Relaxed point defects in YSiTe3 (P-1)

Each is one defect in a periodic cell, named by the atoms that it adds and removes. Nearby atoms may have rearranged, and its site needn't be the most stable one. Unless it was free, the lattice is the bulk crystal's, which may come from another functional.

Si in place of one Te atom (Si11Te29Y10, charge -2), relaxed in r2SCAN+rVV10:
50
Lattice="7.976 4.731 6.8381 10.6542 -6.6656 0.0031 7.6836 8.6008 -6.8288" pbc="T T T"
Te 14.155 3.073 -5.178
Te 10.634 5.369 -5.214
Te 7.12 7.553 -5.218
Si 12.293 0.065 -3.801
Si 9.047 6.729 -3.816
Si 16.287 6.484 -3.544
Y 9.413 3.196 -3.446
Y 16.699 3.352 -3.369
Y 20.435 5.44 -3.404
Y 5.725 5.504 -3.448
Y 13.304 5.482 -3.37
Y 13.517 9.755 -3.422
Si 13.453 1.933 -3.038
Si 10.182 8.575 -2.968
Te 11.529 -1.19 -1.716
Si 15.571 5.323 -1.744
Te 8.278 5.484 -1.72
Te 23.067 5.468 -1.724
Te 7.97 1.125 -1.608
Te 15.35 1.101 -1.599
Te 4.496 3.273 -1.615
Te 11.872 3.256 -1.6
Te 19.245 3.284 -1.57
Te 12.124 7.761 -1.565
Te 19.5 7.78 -1.571
Te 16.009 9.93 -1.569
Te 10.316 -3.196 1.61
Te 6.881 -1.061 1.591
Te 14.22 -1.111 1.588
Te 7.045 3.399 1.594
Te 14.42 3.394 1.582
Te 21.818 3.403 1.597
Te 10.948 5.548 1.597
Te 18.337 5.557 1.58
Te 3.243 1.183 1.739
Te 18.033 1.189 1.711
Te 14.783 7.855 1.699
Te 10.606 1.13 1.753
Si 16.132 -1.907 3.028
Si 12.88 4.763 3.029
Y 13.185 1.199 3.415
Y 20.612 1.219 3.419
Y 9.545 3.469 3.433
Y 16.931 3.528 3.411
Si 9.799 -0.179 3.83
Si 17.275 -0.039 3.804
Si 14.03 6.638 3.784
Te 12.132 3.554 5.129
Te 19.198 -0.831 5.24
Te 15.72 1.332 5.238

Si in place of one Te atom (Si11Te29Y10, charge +1, atomic moments summing to 0.5 μB), loosely relaxed in r2SCAN+rVV10:
50
Lattice="7.976 4.731 6.8381 10.6542 -6.6656 0.0031 7.6836 8.6008 -6.8288" pbc="T T T"
Te 10.584 5.33 -5.237
Te 7.089 7.549 -5.247
Te 14.141 3.084 -5.123
Si 16.613 6.27 -4.038
Si 12.314 0.01 -3.823
Si 9.019 6.724 -3.834
Y 9.36 3.158 -3.392
Y 16.655 3.172 -3.369
Y 5.705 5.456 -3.442
Y 13.074 5.358 -3.345
Si 10.174 8.595 -3.085
Si 13.432 1.869 -2.997
Te 11.766 -1.238 -1.659
Te 19.252 3.353 -1.697
Te 8.282 5.533 -1.72
Te 15.62 5.46 -1.664
Te 12.103 7.788 -1.658
Te 16.041 9.74 -1.672
Te 15.362 1.104 -1.56
Te 4.468 3.319 -1.577
Te 23.191 5.44 -1.647
Te 7.92 1.215 -1.464
Te 11.876 3.214 -1.538
Te 19.454 7.676 -1.55
Si 9.104 -1.474 0.135
Te 21.822 3.382 1.548
Te 6.854 -1.193 1.571
Te 7.067 3.453 1.593
Te 11.01 5.469 1.582
Te 14.287 -1.048 1.672
Te 10.672 1.055 1.716
Te 3.263 1.27 1.689
Te 18.273 5.477 1.709
Te 14.771 7.819 1.728
Te 14.532 3.353 1.796
Te 17.997 1.284 1.857
Si 16.214 -1.869 3.102
Si 12.895 4.742 3.108
Y 5.866 1.213 3.367
Y 20.665 1.161 3.371
Y 9.561 3.438 3.423
Y 13.021 -3.102 3.527
Y 13.179 1.2 3.528
Si 9.835 -0.343 3.717
Y 16.977 3.557 3.78
Si 17.403 -0.04 3.912
Si 13.993 6.662 3.852
Te 12.088 3.517 5.193
Te 19.324 -0.866 5.295
Te 15.77 1.168 5.482

Si in place of one Te atom (Si11Te29Y10, charge +3, atomic moments summing to 0.5 μB), relaxed in r2SCAN+rVV10:
50
Lattice="7.976 4.731 6.8381 10.6542 -6.6656 0.0031 7.6836 8.6008 -6.8288" pbc="T T T"
Te 14.216 3.332 -5.309
Te 10.486 5.337 -5.229
Te 17.595 0.776 -5.053
Si 16.378 6.753 -3.986
Si 12.56 0.038 -3.733
Si 8.956 6.662 -3.702
Y 16.766 3.264 -3.502
Y 5.756 5.124 -3.451
Y 13.021 5.602 -3.526
Y 9.367 3.098 -3.433
Y 20.492 5.419 -3.415
Si 13.63 2.102 -3.226
Si 10.098 8.548 -2.977
Te 11.791 -1.171 -1.663
Te 8.243 5.35 -1.655
Te 23.043 5.504 -1.708
Te 15.626 5.572 -1.658
Te 8.082 1.036 -1.551
Te 4.526 3.111 -1.552
Te 19.168 3.265 -1.566
Te 12.047 7.778 -1.559
Te 12.042 3.323 -1.528
Te 19.393 7.68 -1.548
Te 15.943 9.896 -1.549
Si 14.6 3.133 -1.11
Te 10.279 -3.261 1.516
Te 14.212 -1.145 1.536
Te 6.762 -1.037 1.485
Te 21.922 3.346 1.577
Te 7.036 3.367 1.579
Te 11.019 5.448 1.557
Te 3.157 1.115 1.729
Te 10.605 1.109 1.737
Te 18.113 1.166 1.703
Te 14.568 3.286 1.717
Te 18.597 5.586 1.684
Te 14.828 7.65 1.698
Si 16.133 -1.912 2.999
Si 12.866 4.684 3.069
Y 20.662 1.111 3.408
Y 5.762 1.251 3.417
Y 9.51 3.458 3.438
Y 13.167 1.045 3.465
Y 17.198 3.497 3.486
Si 17.303 -0.058 3.785
Si 9.819 -0.062 3.855
Si 14.098 6.485 3.869
Te 12.114 3.435 5.126
Te 15.749 1.367 5.183
Te 19.195 -0.867 5.258

Si in place of one Te atom (Si11Te29Y10, charge -1, atomic moments summing to 0.4 μB), relaxed in r2SCAN+rVV10:
50
Lattice="7.976 4.731 6.8381 10.6542 -6.6656 0.0031 7.6836 8.6008 -6.8288" pbc="T T T"
Te 10.614 5.37 -5.221
Te 7.133 7.544 -5.219
Te 14.204 3.139 -5.111
Si 12.297 0.056 -3.808
Si 9.044 6.724 -3.794
Si 16.299 6.51 -3.643
Y 9.4 3.182 -3.429
Y 16.779 3.279 -3.375
Y 20.466 5.448 -3.412
Y 5.719 5.487 -3.437
Y 13.194 5.516 -3.389
Y 13.513 9.79 -3.419
Si 13.449 1.918 -3.022
Si 10.187 8.579 -2.976
Si 15.556 5.319 -1.786
Te 11.536 -1.183 -1.72
Te 8.275 5.479 -1.708
Te 23.067 5.485 -1.713
Te 7.967 1.119 -1.607
Te 15.363 1.108 -1.596
Te 4.497 3.271 -1.62
Te 11.879 3.267 -1.596
Te 19.277 3.295 -1.551
Te 12.123 7.785 -1.551
Te 19.49 7.758 -1.553
Te 15.998 9.919 -1.553
Te 10.311 -3.213 1.589
Te 6.857 -1.073 1.571
Te 14.22 -1.107 1.584
Te 7.045 3.4 1.595
Te 14.417 3.378 1.584
Te 21.83 3.413 1.589
Te 10.936 5.535 1.591
Te 18.345 5.569 1.587
Te 3.244 1.183 1.732
Te 18.029 1.189 1.709
Te 14.788 7.858 1.691
Te 10.574 1.091 1.775
Si 16.135 -1.899 3.027
Si 12.874 4.76 3.016
Y 13.184 1.195 3.423
Y 20.611 1.219 3.408
Y 9.541 3.474 3.441
Y 16.932 3.523 3.411
Si 17.28 -0.035 3.807
Si 14.029 6.632 3.778
Si 9.8 -0.178 3.864
Te 12.132 3.555 5.124
Te 19.204 -0.825 5.242
Te 15.718 1.332 5.239

Te in place of one Y atom (Si10Te31Y9, charge -1), relaxed in r2SCAN+rVV10:
50
Lattice="7.976 4.731 6.8381 10.6542 -6.6656 0.0031 7.6836 8.6008 -6.8288" pbc="T T T"
Te 13.617 3.128 -5.296
Te 7.105 7.423 -5.3
Te 10.542 5.493 -5.156
Si 12.168 0.027 -3.802
Si 16.481 6.616 -3.829
Si 8.994 6.837 -3.7
Te 16.847 2.924 -3.633
Y 9.405 3.18 -3.47
Y 5.694 5.424 -3.371
Y 13.103 5.404 -3.428
Y 20.579 5.471 -3.335
Si 13.233 1.969 -3.148
Si 10.162 8.704 -2.869
Te 15.32 1.242 -1.821
Te 15.731 5.275 -1.832
Te 11.485 -1.203 -1.678
Te 8.249 5.492 -1.684
Te 23.219 5.499 -1.74
Te 7.983 1.125 -1.608
Te 4.502 3.229 -1.562
Te 12.155 7.751 -1.598
Te 16.014 9.88 -1.605
Te 11.802 3.278 -1.537
Te 19.492 7.804 -1.539
Te 19.613 3.534 -1.311
Te 7.095 3.378 1.55
Te 10.418 -3.306 1.6
Te 6.881 -1.152 1.568
Te 14.297 -1.063 1.586
Te 14.412 3.381 1.59
Te 18.189 5.473 1.576
Te 10.953 5.568 1.604
Te 10.667 1.154 1.719
Te 18.083 1.22 1.704
Te 21.834 3.425 1.703
Te 14.755 7.859 1.697
Te 3.232 1.192 1.762
Si 16.232 -1.887 2.992
Si 12.875 4.762 3.029
Y 5.842 1.162 3.372
Y 13.229 1.197 3.441
Y 9.561 3.486 3.418
Y 20.619 1.231 3.455
Y 16.898 3.47 3.453
Si 9.902 -0.1 3.797
Si 17.347 -0.025 3.79
Si 14.033 6.624 3.799
Te 12.134 3.548 5.132
Te 19.238 -0.85 5.254
Te 15.747 1.262 5.265

Te in place of one Y atom (Si10Te31Y9, charge -3), loosely relaxed in r2SCAN+rVV10:
50
Lattice="7.976 4.731 6.8381 10.6542 -6.6656 0.0031 7.6836 8.6008 -6.8288" pbc="T T T"
Te 7.201 7.507 -5.357
Te 10.726 5.381 -5.327
Te 14.319 2.995 -5.003
Si 9.085 6.746 -3.95
Si 16.499 6.644 -3.808
Y 9.333 3.191 -3.67
Y 13.272 5.378 -3.49
Y 16.417 -0.701 -3.162
Si 13.171 1.908 -3.111
Si 10.281 8.564 -3.093
Te 11.314 -1.2 -1.804
Te 8.486 5.434 -1.823
Te 7.947 1.171 -1.746
Te 11.689 3.374 -1.716
Te 23.111 5.408 -1.666
Te 15.658 5.643 -1.694
Te 12.207 7.703 -1.695
Te 16.792 1.98 -1.608
Te 4.491 3.375 -1.637
Te 19.52 7.774 -1.601
Te 16.087 9.987 -1.58
Te 19.588 3.306 -1.539
Te 14.373 0.648 -1.262
Te 18.148 5.456 1.378
Te 6.931 -1.088 1.533
Te 14.307 3.412 1.505
Te 10.398 -3.206 1.573
Te 7.102 3.439 1.626
Te 10.901 5.614 1.564
Te 14.362 -1.083 1.739
Te 17.952 1.125 1.691
Te 3.384 1.23 1.657
Te 10.682 1.251 1.718
Te 21.867 3.496 1.702
Te 14.631 8.11 1.718
Si 20.05 4.786 2.896
Si 12.859 4.852 2.982
Si 16.259 -1.902 3.178
Y 16.816 3.48 3.308
Y 12.81 -3.182 3.369
Y 5.91 1.173 3.405
Y 20.577 1.29 3.387
Y 9.589 3.557 3.445
Y 13.213 1.232 3.45
Si 13.974 6.753 3.723
Si 9.891 -0.045 3.776
Si 17.388 -0.004 3.908
Te 12.179 3.63 5.113
Te 19.332 -0.786 5.319
Te 15.726 1.336 5.273

Te in place of one Y atom (Si10Te31Y9, charge -2, atomic moments summing to 0.6 μB), loosely relaxed in r2SCAN+rVV10:
50
Lattice="7.976 4.731 6.8381 10.6542 -6.6656 0.0031 7.6836 8.6008 -6.8288" pbc="T T T"
Te 7.167 7.525 -5.38
Te 10.673 5.377 -5.33
Te 14.241 3.008 -5.067
Si 9.048 6.775 -3.962
Si 16.536 6.581 -3.861
Y 9.293 3.217 -3.621
Y 13.199 5.367 -3.525
Y 16.37 -0.7 -3.249
Si 13.15 1.941 -3.131
Si 10.292 8.567 -3.117
Te 11.334 -1.183 -1.774
Te 15.735 5.38 -1.788
Te 8.385 5.542 -1.804
Te 7.944 1.18 -1.709
Te 11.678 3.389 -1.69
Te 23.117 5.412 -1.684
Te 12.197 7.692 -1.677
Te 16.837 2.162 -1.622
Te 4.52 3.405 -1.611
Te 19.537 7.744 -1.598
Te 16.077 9.915 -1.566
Te 19.647 3.348 -1.541
Te 14.427 0.729 -1.283
Te 18.134 5.493 1.42
Te 10.439 -3.238 1.519
Te 14.319 3.421 1.533
Te 6.935 -1.115 1.552
Te 3.403 1.222 1.637
Te 7.12 3.418 1.623
Te 10.898 5.608 1.598
Te 14.382 -1.062 1.697
Te 10.663 1.209 1.744
Te 21.836 3.507 1.691
Te 14.611 8.114 1.731
Te 18.024 1.146 1.755
Si 20.041 4.793 2.921
Si 12.857 4.85 3.006
Si 16.259 -1.917 3.145
Y 12.846 -3.155 3.323
Y 16.823 3.497 3.343
Y 5.911 1.168 3.405
Y 13.211 1.225 3.45
Y 20.627 1.294 3.439
Y 9.587 3.528 3.475
Si 13.973 6.752 3.748
Si 9.893 -0.106 3.798
Si 17.374 -0.029 3.908
Te 12.186 3.612 5.129
Te 19.318 -0.788 5.32
Te 15.728 1.324 5.268

Te in place of one Si atom (Si9Te31Y10, charge +2), loosely relaxed in r2SCAN+rVV10:
50
Lattice="7.976 4.731 6.8381 10.6542 -6.6656 0.0031 7.6836 8.6008 -6.8288" pbc="T T T"
Te 7.153 7.411 -5.278
Te 10.641 5.274 -5.209
Te 14.15 3.178 -5.077
Te 16.542 6.612 -3.882
Si 12.296 0.067 -3.802
Si 9.063 6.651 -3.799
Y 16.754 3.034 -3.473
Y 9.375 3.125 -3.374
Y 5.729 5.417 -3.399
Y 13.029 5.418 -3.274
Y 13.532 9.87 -3.2
Si 13.436 1.913 -2.982
Si 10.223 8.517 -3.028
Te 11.551 -1.125 -1.674
Te 19.298 3.337 -1.724
Te 8.294 5.484 -1.685
Te 22.93 5.528 -1.677
Te 19.607 7.68 -1.685
Te 15.377 1.083 -1.589
Te 15.675 5.327 -1.553
Te 7.981 1.095 -1.535
Te 11.86 3.221 -1.5
Te 4.53 3.258 -1.532
Te 12.067 7.768 -1.464
Te 16.096 9.887 -1.42
Te 10.419 -3.711 1.098
Te 14.357 -1.094 1.514
Te 14.477 3.468 1.527
Te 6.593 -1.015 1.622
Te 21.833 3.428 1.605
Te 18.37 5.58 1.575
Te 3.459 1.019 1.674
Te 10.591 1.245 1.741
Te 10.911 5.564 1.709
Te 14.79 7.823 1.745
Te 18.078 1.162 1.792
Te 7.102 3.403 1.759
Si 12.917 4.777 3.04
Si 16.164 -1.867 3.118
Y 12.866 -3.235 3.151
Y 13.304 1.213 3.29
Y 16.98 3.56 3.413
Y 20.667 1.322 3.476
Y 9.6 3.558 3.562
Si 17.264 0.032 3.905
Si 10.044 0.141 3.924
Si 14.05 6.628 3.858
Te 12.23 3.471 5.118
Te 15.654 1.412 5.245
Te 19.194 -0.694 5.455

Te in place of one Si atom (Si9Te31Y10, charge -2), loosely relaxed in r2SCAN+rVV10:
50
Lattice="7.976 4.731 6.8381 10.6542 -6.6656 0.0031 7.6836 8.6008 -6.8288" pbc="T T T"
Te 10.619 5.378 -5.16
Te 7.102 7.569 -5.166
Te 14.252 3.186 -5.064
Si 12.305 0.06 -3.813
Si 9.039 6.745 -3.767
Te 17.079 6.189 -3.63
Y 20.255 5.492 -3.453
Y 9.396 3.186 -3.396
Y 5.706 5.494 -3.403
Y 13.275 5.599 -3.358
Y 16.764 3.313 -3.291
Si 13.45 1.919 -3.015
Si 10.193 8.604 -2.977
Te 23.033 5.434 -1.776
Te 11.578 -1.216 -1.722
Te 8.264 5.498 -1.681
Te 7.961 1.11 -1.557
Te 15.348 1.111 -1.562
Te 11.867 3.244 -1.589
Te 4.452 3.27 -1.586
Te 16.034 9.85 -1.634
Te 19.281 3.279 -1.518
Te 12.09 7.803 -1.524
Te 19.706 7.884 -1.382
Te 15.368 5.3 -1.25
Te 10.854 -3.398 0.983
Te 6.587 -1.012 1.502
Te 14.212 -1.065 1.633
Te 7.018 3.41 1.556
Te 21.837 3.416 1.582
Te 11 5.529 1.556
Te 18.335 5.568 1.598
Te 18.023 1.216 1.706
Te 14.444 3.382 1.687
Te 10.711 1.03 1.762
Te 3.204 1.211 1.766
Te 14.763 7.853 1.776
Si 16.123 -1.912 3.035
Si 12.863 4.748 3.081
Y 5.825 1.098 3.31
Y 9.545 3.428 3.316
Y 20.618 1.201 3.368
Y 13.294 1.225 3.509
Y 16.961 3.53 3.461
Si 17.286 -0.049 3.788
Si 14.007 6.623 3.852
Si 10.087 -0.064 3.966
Te 12.038 3.54 5.142
Te 8.592 5.746 5.13
Te 15.808 1.334 5.305

Te in place of one Si atom (Si9Te31Y10, charge -4), loosely relaxed in r2SCAN+rVV10:
50
Lattice="7.976 4.731 6.8381 10.6542 -6.6656 0.0031 7.6836 8.6008 -6.8288" pbc="T T T"
Te 10.566 5.361 -5.166
Te 14.147 3.154 -5.087
Te 6.987 7.449 -5.124
Si 12.289 0.076 -3.76
Si 9.003 6.768 -3.781
Y 9.371 3.207 -3.377
Y 16.747 3.544 -3.411
Y 13.668 9.646 -3.373
Y 5.678 5.495 -3.297
Y 13.227 5.568 -3.337
Si 13.436 1.944 -2.99
Si 10.171 8.648 -3.003
Te 22.975 5.475 -1.78
Te 11.558 -1.263 -1.724
Te 8.278 5.526 -1.653
Te 7.945 1.118 -1.556
Te 15.349 1.18 -1.563
Te 4.395 3.219 -1.603
Te 11.822 3.24 -1.569
Te 19.231 3.324 -1.563
Te 12.021 7.791 -1.509
Te 19.594 7.883 -1.457
Te 16.047 10.232 -1.46
Te 15.36 5.383 -1.366
Te 10.806 -4.376 1.041
Te 6.51 -1.031 1.523
Te 11.057 5.576 1.508
Te 14.16 -1.04 1.578
Te 6.995 3.393 1.571
Te 21.846 3.485 1.608
Te 18.329 5.588 1.64
Te 17.966 1.245 1.651
Te 14.442 3.381 1.672
Te 3.42 1.235 1.836
Te 10.674 1.21 1.8
Te 14.75 7.898 1.791
Te 9.745 -2.239 2.497
Si 16.051 -1.934 2.999
Si 12.868 4.749 3.06
Y 12.525 -3.087 3.279
Y 20.605 1.203 3.265
Y 9.563 3.472 3.309
Y 13.166 1.233 3.513
Y 16.923 3.524 3.461
Si 17.208 -0.045 3.708
Si 14 6.621 3.832
Si 9.793 -0.041 3.996
Te 8.59 5.77 4.913
Te 12.071 3.614 5.158
Te 15.788 1.333 5.288

Te in place of one Si atom (Si9Te31Y10, charge -6), relaxed in r2SCAN+rVV10:
50
Lattice="7.976 4.731 6.8381 10.6542 -6.6656 0.0031 7.6836 8.6008 -6.8288" pbc="T T T"
Te 14.148 3.146 -5.076
Te 10.538 5.279 -5.069
Te 6.944 7.355 -5.017
Si 12.302 0.07 -3.773
Si 9.014 6.753 -3.744
Y 16.765 3.483 -3.414
Y 9.058 3.1 -3.283
Y 13.201 5.515 -3.298
Y 13.725 9.638 -3.325
Y 5.768 5.124 -3.227
Si 13.442 1.922 -2.967
Si 10.191 8.64 -2.999
Si 6.257 2.225 -2.837
Te 23.003 5.479 -1.785
Te 11.578 -1.216 -1.703
Te 15.368 1.086 -1.614
Te 11.764 3.204 -1.606
Te 8.339 5.575 -1.58
Te 4.188 3.184 -1.469
Te 19.257 3.332 -1.548
Te 12.046 7.794 -1.498
Te 19.606 7.902 -1.494
Te 16.137 10.263 -1.488
Te 8.027 0.873 -1.402
Te 15.408 5.322 -1.433
Te 10.875 -4.474 1.089
Te 14.763 7.867 1.484
Te 6.523 -1.067 1.601
Te 14.151 -1.018 1.588
Te 7.016 3.369 1.562
Te 21.877 3.448 1.645
Te 11.168 5.662 1.606
Te 17.986 1.251 1.664
Te 18.326 5.594 1.66
Te 10.722 1.225 1.759
Te 14.467 3.493 1.767
Te 3.495 1.239 1.867
Te 9.787 -2.272 2.454
Si 16.057 -1.943 2.971
Si 13.062 5.042 3.208
Y 12.559 -3.099 3.284
Y 20.63 1.233 3.331
Y 9.638 3.51 3.264
Y 13.193 1.298 3.509
Y 16.959 3.552 3.498
Si 17.203 -0.058 3.675
Si 9.816 -0.041 3.933
Te 8.541 5.733 4.894
Te 12.108 3.673 5.146
Te 15.8 1.291 5.278

Te in place of one Si atom (Si9Te31Y10, charge +1, atomic moments summing to 0.6 μB), relaxed in r2SCAN+rVV10:
50
Lattice="7.976 4.731 6.8381 10.6542 -6.6656 0.0031 7.6836 8.6008 -6.8288" pbc="T T T"
Te 10.606 5.314 -5.203
Te 7.15 7.464 -5.234
Te 14.216 3.165 -5.07
Te 16.375 6.568 -3.972
Si 12.33 0.045 -3.794
Si 9.05 6.678 -3.764
Y 9.391 3.139 -3.381
Y 16.794 3.101 -3.377
Y 5.732 5.432 -3.396
Y 13.075 5.449 -3.329
Y 13.499 9.869 -3.307
Si 13.467 1.903 -2.984
Si 10.196 8.541 -2.972
Te 11.587 -1.176 -1.686
Te 8.292 5.466 -1.669
Te 7.988 1.095 -1.552
Te 15.381 1.072 -1.555
Te 4.515 3.249 -1.559
Te 19.304 3.294 -1.564
Te 23.066 5.536 -1.646
Te 19.516 7.74 -1.599
Te 11.885 3.235 -1.536
Te 15.623 5.346 -1.474
Te 12.109 7.78 -1.501
Te 16.059 9.897 -1.533
Te 10.585 -3.591 1.363
Te 6.409 -0.945 1.479
Te 14.286 -1.106 1.585
Te 7.064 3.395 1.649
Te 14.491 3.419 1.576
Te 21.862 3.416 1.602
Te 10.977 5.556 1.602
Te 18.389 5.573 1.606
Te 3.295 1.12 1.73
Te 10.658 1.179 1.704
Te 18.069 1.185 1.743
Te 14.802 7.838 1.742
Si 12.915 4.774 3.02
Si 16.176 -1.878 3.075
Y 12.875 -3.18 3.387
Y 13.302 1.216 3.392
Y 20.659 1.241 3.429
Y 9.583 3.545 3.436
Y 16.999 3.537 3.441
Si 17.316 -0.009 3.849
Si 9.979 0.059 3.842
Si 14.052 6.625 3.841
Te 12.169 3.516 5.102
Te 19.241 -0.826 5.28
Te 15.749 1.361 5.282

Te in place of one Si atom (Si9Te31Y10, charge -1, atomic moments summing to 0.6 μB), relaxed in r2SCAN+rVV10:
50
Lattice="7.976 4.731 6.8381 10.6542 -6.6656 0.0031 7.6836 8.6008 -6.8288" pbc="T T T"
Te 10.618 5.333 -5.187
Te 7.132 7.44 -5.238
Te 14.209 3.135 -5.072
Si 12.311 0.041 -3.804
Si 9.056 6.697 -3.766
Te 17.169 6.339 -3.487
Y 16.756 3.086 -3.374
Y 9.412 3.168 -3.372
Y 5.72 5.429 -3.423
Y 20.213 5.501 -3.405
Y 13.213 5.57 -3.423
Si 13.44 1.899 -3.001
Si 10.189 8.579 -2.994
Te 11.577 -1.218 -1.718
Te 8.264 5.473 -1.678
Te 22.974 5.454 -1.738
Te 15.335 1.015 -1.572
Te 7.958 1.105 -1.568
Te 4.471 3.247 -1.615
Te 11.907 3.27 -1.561
Te 19.246 3.22 -1.536
Te 12.095 7.788 -1.531
Te 16.008 10.002 -1.527
Te 15.565 5.213 -1.373
Te 19.75 7.999 -1.382
Te 10.51 -3.86 1.175
Te 10.98 5.557 1.538
Te 14.158 -1.099 1.623
Te 6.634 -1.016 1.556
Te 7.019 3.441 1.614
Te 14.485 3.44 1.593
Te 21.844 3.435 1.567
Te 18.373 5.588 1.598
Te 18.002 1.191 1.7
Te 14.824 7.854 1.722
Te 3.226 1.216 1.77
Te 10.672 1.151 1.776
Si 12.882 4.795 3.007
Si 16.077 -1.902 3.063
Y 20.627 1.216 3.337
Y 5.835 1.138 3.355
Y 13.296 1.286 3.432
Y 9.554 3.507 3.393
Y 16.985 3.546 3.434
Si 17.243 -0.022 3.8
Si 14.042 6.638 3.804
Si 10.095 0.162 4.053
Te 19.242 -0.839 5.143
Te 12.138 3.609 5.109
Te 15.774 1.404 5.281

Te in place of one Si atom (Si9Te31Y10, charge -3, atomic moments summing to 0.6 μB), relaxed in r2SCAN+rVV10:
50
Lattice="7.976 4.731 6.8381 10.6542 -6.6656 0.0031 7.6836 8.6008 -6.8288" pbc="T T T"
Te 10.589 5.357 -5.159
Te 7.049 7.467 -5.157
Te 14.146 3.168 -5.077
Te 17.28 6.286 -4.094
Si 12.292 0.077 -3.767
Si 9.024 6.752 -3.767
Y 9.378 3.204 -3.363
Y 16.725 3.39 -3.387
Y 13.217 5.588 -3.354
Y 13.601 9.715 -3.381
Y 5.69 5.503 -3.342
Si 13.425 1.946 -2.988
Si 10.176 8.635 -2.997
Te 22.946 5.491 -1.79
Te 11.568 -1.258 -1.728
Te 8.265 5.521 -1.655
Te 7.941 1.115 -1.56
Te 15.34 1.144 -1.567
Te 4.409 3.239 -1.623
Te 11.85 3.273 -1.552
Te 19.235 3.315 -1.57
Te 12.043 7.811 -1.505
Te 19.619 7.871 -1.46
Te 16.028 10.193 -1.469
Te 15.458 5.355 -1.382
Te 10.708 -4.253 1.032
Te 11.044 5.563 1.502
Te 14.154 -1.052 1.564
Te 6.539 -1.003 1.555
Te 6.989 3.401 1.571
Te 21.847 3.501 1.59
Te 18.336 5.601 1.64
Te 17.978 1.244 1.652
Te 14.455 3.377 1.659
Te 3.355 1.205 1.797
Te 10.651 1.156 1.8
Te 14.772 7.904 1.772
Si 16.053 -1.914 2.995
Si 12.878 4.764 3.036
Y 12.513 -3.095 3.267
Y 20.618 1.21 3.257
Y 9.555 3.465 3.314
Y 13.184 1.227 3.492
Y 16.939 3.532 3.458
Si 17.222 -0.033 3.716
Si 14.009 6.634 3.818
Si 9.839 -0.018 4.028
Te 8.606 5.782 4.931
Te 12.081 3.605 5.128
Te 15.783 1.346 5.277

Te in place of one Y atom (Si20Te61Y19, charge +1), relaxed in r2SCAN+rVV10:
100
Lattice="4.4255 2.7961 13.67 14.7872 0.0002 0.0062 4.423 15.2665 -6.8288" pbc="T T T"
Te 7.315 12.009 -5.242
Te 14.724 12 -5.233
Te 11.247 14.135 -5.234
Te 18.654 14.167 -5.211
Si 5.783 13.34 -3.762
Si 13.153 13.341 -3.786
Y 6.121 9.79 -3.43
Y 13.498 9.788 -3.435
Y 17.207 12.042 -3.38
Y 9.828 12.11 -3.38
Si 6.938 15.228 -3.054
Si 2.782 8.558 -3.028
Si 10.17 8.562 -3.025
Si 14.274 15.224 -3.02
Te 8.278 5.456 -1.705
Te 15.671 5.458 -1.692
Te 5.012 12.13 -1.687
Te 12.41 12.122 -1.689
Te 4.699 7.781 -1.589
Te 12.088 7.782 -1.581
Te 8.608 9.926 -1.583
Te 15.996 9.904 -1.567
Te 8.825 14.471 -1.58
Te 16.273 14.494 -1.622
Te 7.059 3.405 1.589
Te 14.421 3.364 1.63
Te 3.588 5.558 1.586
Te 10.96 5.553 1.609
Te 11.182 10.09 1.6
Te 18.579 10.085 1.594
Te 7.703 12.213 1.595
Te 15.093 12.226 1.587
Te 7.891 16.745 1.569
Te 15.315 16.743 1.6
Te 3.237 1.203 1.695
Te 7.395 7.87 1.714
Te 14.78 7.859 1.709
Te 11.506 14.531 1.719
Te 18.899 14.531 1.718
Te 10.721 1.188 1.765
Si 5.5 4.768 3.041
Si 12.877 4.796 3.043
Si 9.614 11.439 3.048
Si 17.012 11.441 3.033
Y 5.836 1.21 3.38
Te 13.324 1.151 3.417
Y 16.977 3.57 3.443
Y 9.972 7.905 3.409
Y 17.369 7.905 3.403
Y 6.286 10.194 3.448
Y 13.675 10.192 3.438
Y 6.692 14.542 3.391
Y 14.098 14.554 3.405
Y 10.406 16.856 3.434
Y 9.533 3.536 3.458
Y 17.805 16.848 3.457
Si 6.645 6.644 3.805
Si 14.036 6.652 3.812
Si 10.766 13.306 3.816
Si 18.157 13.305 3.814
Te 4.743 3.526 5.135
Te 12.182 3.46 5.097
Te 8.867 10.211 5.143
Te 16.256 10.209 5.124
Te 12.985 16.867 5.134
Te 20.397 16.862 5.142
Te 5.075 7.988 5.248
Te 9.182 14.666 5.242
Te 8.316 1.322 5.255
Te 15.709 1.292 5.255
Te 8.563 5.865 5.26
Te 15.95 5.865 5.253
Te 12.475 7.995 5.26
Te 12.685 12.521 5.25
Te 20.072 12.522 5.256
Te 16.592 14.651 5.259
Te 7.411 3.607 8.424
Te 14.798 3.603 8.429
Te 7.618 8.139 8.43
Te 15.018 8.139 8.429
Te 11.535 10.268 8.431
Te 18.93 10.265 8.438
Te 11.219 5.912 8.54
Te 18.609 5.923 8.55
Te 7.959 12.583 8.536
Te 15.341 12.598 8.554
Si 9.323 2.824 9.872
Si 16.71 2.829 9.876
Si 13.451 9.485 9.876
Si 20.842 9.484 9.883
Y 6.41 5.936 10.23
Y 13.808 5.939 10.229
Y 10.119 8.233 10.275
Y 17.507 8.238 10.285
Si 10.474 4.691 10.641
Si 17.862 4.696 10.642
Te 4.99 3.913 12.08
Te 12.395 3.917 12.086
Te 8.907 6.042 12.083
Te 16.298 6.045 12.089
